Relaxed surfaces of Ag2PdO3 (Cm)

Miller indices refer to the conventional cell with roughly a = 5.5 Å, b = 9.4 Å, c = 6.5 Å, beta = 107.7°. A slab's termination, or an adsorbate's site, needn't be the most stable one. Unless it was free, the lattice is the bulk crystal's, which may come from another functional.

A (010) slab (12 Ag, 18 O and 6 Pd atoms), relaxed in r2SCAN with the first 12 atoms held:
36
Lattice="5.4484 0 0 -1.9276 6.2395 0 0 0 26.9891" pbc="T T F"
O 2.417 2.041 11.921
Ag -1.182 4.053 11.921
O 0.992 4.134 11.921
Ag 0.758 6.237 11.921
O -0.264 2.018 13.534
Pd 1.534 3.003 13.493
Ag 3.23 6.208 13.657
O 3.17 4.119 13.8
O 0.445 4.119 14.762
Ag 0.506 6.208 14.904
O 2.461 2.018 15.028
Pd 4.258 3.003 15.069
Ag 1.551 2.829 7.103
O 3.372 3.882 7.264
O -0.24 1.758 7.429
Ag 3.29 5.936 7.497
Pd 4.265 2.904 8.786
O 0.535 3.979 8.898
O 2.51 1.851 8.955
Ag 0.541 6.034 8.995
O 3.19 4.08 10.035
Ag 3.273 6.191 10.31
O -0.228 2.019 10.369
Pd 1.548 2.977 10.351
O -0.256 1.992 16.552
Ag 3.448 6.151 16.57
O 3.66 4.048 16.689
Ag 1.468 3.767 16.756
O 2.609 1.602 17.891
Pd 4.21 2.733 18.172
Ag 0.486 5.874 18.296
O 0.17 3.939 18.886
O -0.292 1.45 19.398
Pd 1.439 2.435 19.353
Ag 3.119 5.618 19.387
O 3.053 3.541 19.576

A (010) slab (12 Ag, 18 O and 6 Pd atoms), relaxed in r2SCAN:
36
Lattice="5.4484 0 0 -1.9276 6.2395 0 0 0 27.6003" pbc="T T F"
O 2.876 4.396 7.334
O -0.235 2.215 7.489
Pd 1.405 3.213 7.456
Ag 4.934 0.16 7.754
Ag 4.294 3.375 8.914
O 2.271 2.323 9.069
Ag 2.506 0.275 9.34
O 0.655 4.488 9.502
Pd 1.585 3.268 10.72
O 3.41 4.246 10.712
Ag 5.346 0.1 10.773
O -0.087 2.176 10.806
O 2.714 2.038 11.879
Pd 4.337 3.161 12.229
Ag 0.684 6.189 12.224
O 0.682 4.116 12.328
O -0.597 2.006 13.8
Ag 1.615 2.148 13.8
O 3.453 4.097 13.8
Ag 3.244 6.153 13.8
O 0.682 4.116 15.273
Pd 4.337 3.161 15.372
Ag 0.684 6.189 15.376
O 2.714 2.038 15.721
Ag 5.346 0.1 16.827
O -0.087 2.176 16.794
Pd 1.585 3.268 16.88
O 3.41 4.246 16.888
O 0.655 4.488 18.098
Ag 2.506 0.275 18.26
O 2.271 2.323 18.532
Ag 4.294 3.375 18.687
Ag 4.934 0.16 19.847
O -0.235 2.215 20.111
Pd 1.405 3.213 20.144
O 2.876 4.396 20.266

A (100) slab (16 Ag, 24 O and 8 Pd atoms), relaxed in r2SCAN with the first 24 atoms held:
48
Lattice="6.5304 0 0 0 9.4411 0 0 0 23.5135" pbc="T T F"
O 3.804 1.88 9.803
O 3.804 7.562 9.803
O 3.657 4.721 10.329
Ag 5.782 1.737 10.477
Pd 2.416 3.148 10.513
Pd 2.416 6.293 10.513
Ag 5.782 7.704 10.477
Ag 5.735 4.721 10.726
Ag 3.417 0 10.831
O 1.202 1.613 11.108
O 1.237 4.721 11.073
O 1.202 7.828 11.108
O 3 2.841 12.406
O 3 6.6 12.406
O 2.852 0 12.932
Pd 1.612 1.573 13.116
Ag 4.978 2.984 13.08
Ag 4.978 6.457 13.08
Pd 1.612 7.869 13.116
Ag 4.931 0 13.329
Ag 2.613 4.721 13.434
O 0.432 0 13.676
O 0.397 3.107 13.711
O 0.397 6.334 13.711
O 4.526 2.743 7.322
O 4.526 6.698 7.322
O 4.305 0 7.52
Ag 4.123 4.721 7.749
Pd 3.148 1.53 7.984
Ag 6.469 2.952 8.021
Ag 6.469 6.489 8.021
Pd 3.148 7.911 7.984
O 1.824 0 8.126
Ag 6.306 0 8.057
O 1.941 3.096 8.535
O 1.941 6.345 8.535
O 2.038 1.71 15.088
O 2.038 7.731 15.088
Ag 4.021 1.857 15.575
O 2.158 4.721 15.617
Ag 4.021 7.584 15.575
Pd 0.805 3.206 15.653
Pd 0.805 6.235 15.653
Ag 4.227 4.721 15.8
Ag 6.33 0 15.97
O 6.233 4.721 16.236
O 5.952 1.996 16.261
O 5.952 7.445 16.261

A (13-1) slab (16 Ag, 24 O and 8 Pd atoms), relaxed in r2SCAN with the first 24 atoms held:
48
Lattice="7.1643 0 0 3.1479 8.5408 0 0 0 23.6421" pbc="T T F"
O 1.628 2.735 9.823
O 7.452 5.645 9.828
O 6.114 8.473 9.889
Ag 2.948 5.127 10.172
Ag 6.994 1.848 10.263
Pd 3.369 1.856 10.454
Ag 5.804 4.613 10.513
Pd 7.856 7.549 10.453
Ag 4.317 7.722 10.535
O 5.145 0.957 10.682
O 4.088 3.582 11.197
O 9.632 6.989 11.193
O 7.453 7.322 12.445
O 2.965 1.691 12.451
O 8.792 4.518 12.511
Ag 5.626 1.173 12.795
Ag 5.655 6.434 12.886
Ag 1.317 0.659 13.135
Pd 3.369 3.595 13.075
Pd 9.194 6.443 13.077
Ag 6.994 3.767 13.158
O 3.806 5.543 13.305
O 5.145 3.034 13.815
O 9.913 8.168 13.819
O 6.142 6.541 7.204
O 1.44 1.128 7.274
O 7.366 3.846 7.346
Ag 3.329 0.098 7.562
Pd 1.919 2.949 7.841
Pd 7.804 5.738 7.837
Ag 4.344 5.766 7.769
Ag 6.983 0.081 7.965
Ag 5.566 3.046 7.978
O 2.46 4.886 7.982
O 3.741 2.148 8.426
O 8.34 7.652 8.435
O 2.901 3.327 15.04
O 8.689 6.288 15.042
O 4.118 0.521 15.38
Ag 1.049 2.442 15.477
Pd 4.671 2.448 15.63
Ag 6.975 5.25 15.565
Pd 9.084 8.224 15.613
Ag 5.418 8.292 15.71
Ag 4.085 5.687 15.923
O 6.39 1.567 16.067
O 5.386 4.129 16.301
O 3.594 7.642 16.377

A (110) slab (12 Ag, 18 O and 6 Pd atoms), relaxed in r2SCAN with the first 14 atoms held:
36
Lattice="5.4502 0 0 -0.9635 6.459 0 0 0 27.5397" pbc="T T F"
O 2.627 1.607 11.222
Ag 0.771 3.57 11.759
O 4.045 3.636 11.766
Ag 4.199 5.66 12.288
O -0.167 1.19 12.78
Pd 3.49 2.15 13.001
O 1.858 3.161 13.599
Ag 1.74 5.245 13.947
O 2.57 0.821 14.25
Pd 0.766 1.744 14.519
O 4.574 2.902 14.51
Ag 4.48 4.889 15.169
O 5.35 0.387 15.781
Ag 3.494 2.35 16.317
Ag 3.297 4.665 7.124
O 1.166 4.754 7.179
Ag 2.332 0.268 7.845
O 2.521 2.299 8.247
Pd 0.735 3.329 8.493
O 4.507 4.31 8.897
Ag 4.393 6.381 9.379
O -0.21 1.957 9.698
Pd 3.484 2.918 9.952
O 1.878 4.117 9.96
Ag 1.739 6.09 10.668
O 1.311 2.398 16.334
Ag 1.471 4.433 16.772
O 2.522 -0.001 17.207
Pd 0.746 0.893 17.582
O 4.584 1.876 18.185
Ag 4.552 3.949 18.473
O 4.303 5.964 18.687
Pd 3.471 0.327 18.911
O 1.786 1.421 19.202
Ag 1.878 3.436 19.439
O 1.796 5.355 19.919
